Relaxed crystal structures

Bi4GeSe7 (P-3m1), relaxed in rev-vdW-DF2:
{"group": "P-3m1", "cell": {"a": 4.142, "c": 22.581}, "sites": [["Bi", "2d", "1/3", "2/3", 0.1566], ["Bi", "2d", "1/3", "2/3", 0.4136], ["Ge", "1a", 0, 0, 0], ["Se", "1b", 0, 0, 0.5], ["Se", "2c", 0, 0, 0.227], ["Se", "2d", "1/3", "2/3", 0.6569], ["Se", "2d", "1/3", "2/3", 0.9309]]}

Ca3Y3Bi2Se4 (P-3m1), relaxed in rev-vdW-DF2:
{"group": "P-3m1", "cell": {"a": 4.244, "c": 20.859}, "sites": [["Y", "1a", 0, 0, 0], ["Bi", "2d", "1/3", "2/3", 0.0906], ["Y", "2d", "1/3", "2/3", 0.8204], ["Se", "2c", 0, 0, 0.2591], ["Ca", "2d", "1/3", "2/3", 0.3404], ["Se", "2d", "1/3", "2/3", 0.5805], ["Ca", "1b", 0, 0, 0.5]]}

Ca3Y3Bi2Te4 (P-3m1), relaxed in rev-vdW-DF2:
{"group": "P-3m1", "cell": {"a": 4.438, "c": 21.785}, "sites": [["Y", "1a", 0, 0, 0], ["Bi", "2d", "1/3", "2/3", 0.0828], ["Y", "2d", "1/3", "2/3", 0.8375], ["Te", "2c", 0, 0, 0.2471], ["Ca", "2d", "1/3", "2/3", 0.3322], ["Te", "2d", "1/3", "2/3", 0.5844], ["Ca", "1b", 0, 0, 0.5]]}

Ca3La3Bi2Te4 (P-3m1), relaxed in rev-vdW-DF2:
{"group": "P-3m1", "cell": {"a": 4.562, "c": 22.349}, "sites": [["La", "1a", 0, 0, 0], ["Bi", "2d", "1/3", "2/3", 0.0873], ["La", "2d", "1/3", "2/3", 0.8289], ["Te", "2c", 0, 0, 0.2598], ["Ca", "2d", "1/3", "2/3", 0.34], ["Te", "2d", "1/3", "2/3", 0.5804], ["Ca", "1b", 0, 0, 0.5]]}

Sr3La3Bi2Se4 (P-3m1), relaxed in rev-vdW-DF2:
{"group": "P-3m1", "cell": {"a": 4.479, "c": 21.991}, "sites": [["La", "1a", 0, 0, 0], ["Bi", "2d", "1/3", "2/3", 0.0903], ["La", "2d", "1/3", "2/3", 0.8217], ["Se", "2c", 0, 0, 0.258], ["Sr", "2d", "1/3", "2/3", 0.3396], ["Se", "2d", "1/3", "2/3", 0.5807], ["Sr", "1b", 0, 0, 0.5]]}

Ca2LaBiTe2 (P-3m1), relaxed in rev-vdW-DF2:
{"group": "P-3m1", "cell": {"a": 4.583, "c": 22.132}, "sites": [["Ca", "1a", 0, 0, 0], ["Bi", "2d", "1/3", "2/3", 0.0847], ["La", "2d", "1/3", "2/3", 0.8351], ["Te", "2c", 0, 0, 0.2578], ["Ca", "2d", "1/3", "2/3", 0.3383], ["Te", "2d", "1/3", "2/3", 0.5809], ["Ca", "1b", 0, 0, 0.5]]}

La3BiTe2 (P-3m1), relaxed in r2SCAN+rVV10:
{"group": "P-3m1", "cell": {"a": 4.621, "c": 22.511}, "sites": [["La", "1a", 0, 0, 0], ["Bi", "2d", "1/3", "2/3", 0.0859], ["La", "2d", "1/3", "2/3", 0.8304], ["Te", "2c", 0, 0, 0.2538], ["La", "2d", "1/3", "2/3", 0.3367], ["Te", "2d", "1/3", "2/3", 0.5817], ["La", "1b", 0, 0, 0.5]]}

Ca3Bi2Sc3Se4 (P-3m1), relaxed in r2SCAN+rVV10:
{"group": "P-3m1", "cell": {"a": 4.127, "c": 20.392}, "sites": [["Sc", "1a", 0, 0, 0], ["Bi", "2d", "1/3", "2/3", 0.0864], ["Sc", "2d", "1/3", "2/3", 0.8282], ["Se", "2c", 0, 0, 0.247], ["Ca", "2d", "1/3", "2/3", 0.3325], ["Se", "2d", "1/3", "2/3", 0.5843], ["Ca", "1b", 0, 0, 0.5]]}

NaLa2BiTeSe (P-3m1), relaxed in rev-vdW-DF2:
{"group": "P-3m1", "cell": {"a": 4.558, "c": 21.869}, "sites": [["Bi", "1a", 0, 0, 0], ["La", "2d", "1/3", "2/3", 0.0912], ["Se", "2d", "1/3", "2/3", 0.8399], ["Na", "2c", 0, 0, 0.2393], ["Te", "2d", "1/3", "2/3", 0.326], ["La", "2d", "1/3", "2/3", 0.5908], ["Bi", "1b", 0, 0, 0.5]]}

NaLa2BiSeS (P-3m1), relaxed in rev-vdW-DF2:
{"group": "P-3m1", "cell": {"a": 4.432, "c": 20.983}, "sites": [["Bi", "1a", 0, 0, 0], ["La", "2d", "1/3", "2/3", 0.0975], ["Se", "2d", "1/3", "2/3", 0.8272], ["Na", "2c", 0, 0, 0.2559], ["S", "2d", "1/3", "2/3", 0.3357], ["La", "2d", "1/3", "2/3", 0.5976], ["Bi", "1b", 0, 0, 0.5]]}

NaLa2BiSe2 (P-3m1), relaxed in rev-vdW-DF2:
{"group": "P-3m1", "cell": {"a": 4.478, "c": 21.287}, "sites": [["La", "1a", 0, 0, 0], ["Bi", "2d", "1/3", "2/3", 0.0937], ["La", "2d", "1/3", "2/3", 0.8109], ["Se", "2c", 0, 0, 0.2619], ["Na", "2d", "1/3", "2/3", 0.3438], ["Se", "2d", "1/3", "2/3", 0.5746], ["La", "1b", 0, 0, 0.5]]}

NaLa2BiSeS (R3m), relaxed in rev-vdW-DF2:
{"group": "R3m", "cell": {"a": 4.46, "c": 33.826}, "sites": [["S", "3a", 0, 0, 0], ["La", "3a", 0, 0, 0.3774], ["Bi", "3a", 0, 0, 0.7693], ["La", "3a", 0, 0, 0.1644], ["Se", "3a", 0, 0, 0.5407], ["Na", "3a", 0, 0, 0.6231]]}

NaLa2BiSeS (P3m1), relaxed in rev-vdW-DF2:
{"group": "P3m1", "cell": {"a": 4.43, "c": 10.486}, "sites": [["Na", "1a", 0, 0, 0], ["La", "1b", "1/3", "2/3", 0.2948], ["La", "1c", "2/3", "1/3", 0.6851], ["Bi", "1a", 0, 0, 0.4912], ["Se", "1b", "1/3", "2/3", 0.8373], ["S", "1c", "2/3", "1/3", 0.1631]]}
